Relaxed structures from a DFT study of Si on Ru's site at the basal ⟨a⟩ edge dislocation in Ru (P63/mmc)

They can include metastable forms and reference structures, such as a clean host or a free molecule. Learned potentials proposed many of the starting structures, and made any amorphous part.

The defect in the perfect supercell (Ru255Si), relaxed in PBEsol with the first 18 atoms held:
256
Lattice="21.528 0 0 10.764 16.9908 0 0 0 9.3219" pbc="T T T"
Ru 9.419 6.372 0.775
Ru 12.11 6.372 0.775
Ru 20.183 10.619 0.775
Ru 22.874 10.619 0.775
Ru 10.764 0 1.555
Ru 10.764 4.248 1.555
Ru 21.528 12.743 1.555
Ru 10.764 2.124 3.106
Ru 21.528 14.867 3.106
Ru 9.419 6.372 5.436
Ru 12.11 6.372 5.436
Ru 20.183 10.619 5.436
Ru 22.874 10.619 5.436
Ru 10.764 0 6.216
Ru 10.764 4.248 6.216
Ru 21.528 12.743 6.216
Ru 10.764 2.124 7.767
Ru 21.528 14.867 7.767
Ru 4.035 2.125 0.771
Ru 6.726 2.121 0.775
Ru 9.417 2.124 0.774
Ru 12.111 2.123 0.775
Ru 14.802 2.122 0.775
Ru 17.493 2.124 0.771
Ru 20.191 2.134 0.777
Ru 22.866 2.134 0.777
Ru 4.038 6.373 0.774
Ru 6.728 6.372 0.774
Ru 14.801 6.371 0.774
Ru 17.491 6.372 0.773
Ru 20.183 6.372 0.775
Ru 22.873 6.372 0.775
Ru 6.727 10.618 0.773
Ru 9.419 10.619 0.774
Ru 12.11 10.618 0.774
Ru 14.802 10.618 0.774
Ru 17.492 10.619 0.774
Ru 25.565 10.619 0.774
Ru 9.427 14.858 0.776
Ru 12.101 14.859 0.777
Ru 14.8 14.866 0.772
Ru 17.491 14.869 0.776
Ru 20.18 14.868 0.775
Ru 22.874 14.867 0.775
Ru 25.566 14.869 0.776
Ru 28.257 14.866 0.771
Si 0.001 0.001 1.553
Ru 2.698 0 1.563
Ru 5.366 0.001 1.554
Ru 8.074 0 1.555
Ru 13.456 -0.001 1.554
Ru 16.164 -0.001 1.554
Ru 18.832 -0.001 1.562
Ru 5.383 4.248 1.554
Ru 8.074 4.245 1.554
Ru 13.455 4.245 1.554
Ru 16.148 4.248 1.553
Ru 21.529 4.232 1.552
Ru 2.694 4.251 1.553
Ru 18.836 4.252 1.553
Ru 5.383 8.496 1.554
Ru 8.074 8.493 1.555
Ru 10.765 8.505 1.554
Ru 13.456 8.493 1.554
Ru 16.147 8.495 1.554
Ru 18.838 8.498 1.554
Ru 21.529 8.486 1.555
Ru 24.22 8.497 1.555
Ru 8.072 12.738 1.554
Ru 13.458 12.739 1.553
Ru 16.146 12.742 1.554
Ru 18.839 12.745 1.554
Ru 24.22 12.745 1.554
Ru 26.911 12.742 1.554
Ru 10.765 12.758 1.552
Ru 2.693 2.125 3.104
Ru 5.381 2.126 3.106
Ru 8.072 2.125 3.105
Ru 13.456 2.124 3.105
Ru 16.147 2.125 3.105
Ru 18.836 2.124 3.104
Ru 21.529 2.132 3.093
Ru 5.382 6.371 3.105
Ru 8.073 6.372 3.105
Ru 10.765 6.369 3.104
Ru 13.455 6.371 3.104
Ru 16.146 6.371 3.104
Ru 18.839 6.365 3.103
Ru 21.529 6.372 3.104
Ru 24.218 6.365 3.103
Ru 8.075 10.625 3.103
Ru 10.764 10.618 3.103
Ru 13.454 10.625 3.103
Ru 16.146 10.62 3.104
Ru 18.837 10.62 3.105
Ru 21.528 10.621 3.104
Ru 24.219 10.619 3.104
Ru 26.91 10.62 3.105
Ru 10.765 14.857 3.094
Ru 13.457 14.865 3.104
Ru 16.145 14.866 3.105
Ru 18.836 14.867 3.105
Ru 24.22 14.866 3.105
Ru 26.911 14.865 3.106
Ru 29.6 14.866 3.104
Ru 1.362 0.001 3.882
Ru 4.037 0 3.886
Ru 6.728 0 3.884
Ru 9.418 0 3.885
Ru 12.112 -0.001 3.885
Ru 14.802 0 3.883
Ru 17.494 -0.001 3.884
Ru 20.17 -0.001 3.88
Ru 4.036 4.245 3.884
Ru 6.728 4.248 3.884
Ru 9.419 4.247 3.885
Ru 12.11 4.247 3.885
Ru 14.801 4.247 3.884
Ru 17.494 4.245 3.882
Ru 20.182 4.252 3.883
Ru 22.876 4.252 3.884
Ru 6.729 8.495 3.884
Ru 9.419 8.493 3.884
Ru 12.111 8.493 3.884
Ru 14.801 8.495 3.884
Ru 17.493 8.495 3.884
Ru 20.183 8.498 3.885
Ru 22.875 8.498 3.884
Ru 25.564 8.495 3.884
Ru 9.417 12.739 3.883
Ru 12.111 12.739 3.884
Ru 14.8 12.745 3.884
Ru 17.492 12.744 3.885
Ru 20.184 12.744 3.886
Ru 22.874 12.744 3.885
Ru 25.565 12.743 3.885
Ru 28.258 12.745 3.884
Ru 1.346 2.127 5.432
Ru 4.035 2.123 5.436
Ru 6.727 2.124 5.434
Ru 9.418 2.124 5.436
Ru 12.11 2.123 5.436
Ru 14.8 2.123 5.434
Ru 17.493 2.124 5.434
Ru 20.183 2.127 5.432
Ru 4.037 6.372 5.435
Ru 6.728 6.371 5.435
Ru 14.801 6.371 5.434
Ru 17.491 6.371 5.434
Ru 20.182 6.373 5.435
Ru 22.875 6.373 5.435
Ru 6.727 10.619 5.434
Ru 9.418 10.618 5.435
Ru 12.111 10.617 5.435
Ru 14.801 10.619 5.434
Ru 17.492 10.62 5.434
Ru 25.565 10.62 5.434
Ru 9.419 14.863 5.432
Ru 12.11 14.863 5.432
Ru 14.8 14.867 5.436
Ru 17.492 14.867 5.435
Ru 20.182 14.868 5.436
Ru 22.873 14.868 5.436
Ru 25.564 14.868 5.434
Ru 28.257 14.867 5.435
Ru 0.001 0 6.209
Ru 2.675 -0.001 6.214
Ru 5.384 -0.001 6.217
Ru 8.073 0 6.216
Ru 13.457 -0.001 6.215
Ru 16.146 -0.001 6.215
Ru 18.855 0 6.214
Ru 2.692 4.249 6.214
Ru 5.383 4.247 6.215
Ru 8.074 4.248 6.216
Ru 13.456 4.248 6.216
Ru 16.147 4.246 6.215
Ru 18.838 4.248 6.214
Ru 21.529 4.246 6.214
Ru 5.383 8.495 6.215
Ru 8.074 8.496 6.215
Ru 10.765 8.495 6.216
Ru 13.456 8.495 6.215
Ru 16.147 8.495 6.215
Ru 18.838 8.495 6.215
Ru 21.529 8.495 6.217
Ru 24.22 8.495 6.215
Ru 8.074 12.742 6.214
Ru 10.765 12.744 6.214
Ru 13.456 12.742 6.215
Ru 16.147 12.743 6.215
Ru 18.838 12.742 6.216
Ru 24.22 12.742 6.215
Ru 26.911 12.744 6.215
Ru 2.691 2.124 7.762
Ru 5.381 2.124 7.765
Ru 8.072 2.124 7.766
Ru 13.455 2.123 7.766
Ru 16.148 2.123 7.765
Ru 18.837 2.124 7.763
Ru 21.528 2.125 7.76
Ru 5.382 6.372 7.765
Ru 8.073 6.372 7.766
Ru 10.764 6.372 7.766
Ru 13.455 6.371 7.766
Ru 16.146 6.371 7.765
Ru 18.837 6.374 7.764
Ru 21.529 6.365 7.766
Ru 24.22 6.373 7.765
Ru 8.073 10.617 7.764
Ru 10.764 10.625 7.767
Ru 13.455 10.617 7.764
Ru 16.147 10.619 7.766
Ru 18.837 10.619 7.766
Ru 21.529 10.618 7.766
Ru 24.218 10.62 7.766
Ru 26.911 10.619 7.765
Ru 10.765 14.865 7.761
Ru 13.455 14.867 7.764
Ru 16.145 14.866 7.766
Ru 18.836 14.867 7.766
Ru 24.22 14.867 7.766
Ru 26.912 14.867 7.765
Ru 29.602 14.866 7.764
Ru 1.337 0 8.534
Ru 4.034 -0.001 8.544
Ru 6.726 0 8.545
Ru 9.417 0.001 8.546
Ru 12.112 -0.001 8.546
Ru 14.803 0 8.545
Ru 17.496 -0.001 8.543
Ru 20.192 -0.001 8.532
Ru 4.036 4.246 8.545
Ru 6.727 4.248 8.546
Ru 9.419 4.247 8.546
Ru 12.11 4.247 8.546
Ru 14.802 4.247 8.545
Ru 17.492 4.246 8.544
Ru 20.184 4.253 8.542
Ru 22.874 4.252 8.542
Ru 6.728 8.495 8.545
Ru 9.42 8.492 8.546
Ru 12.11 8.492 8.546
Ru 14.802 8.495 8.546
Ru 17.492 8.495 8.546
Ru 20.184 8.498 8.546
Ru 22.874 8.497 8.546
Ru 25.566 8.496 8.545
Ru 9.419 12.737 8.542
Ru 12.11 12.738 8.543
Ru 14.801 12.744 8.546
Ru 17.492 12.743 8.546
Ru 20.183 12.744 8.546
Ru 22.874 12.744 8.546
Ru 25.567 12.743 8.546
Ru 28.257 12.744 8.544
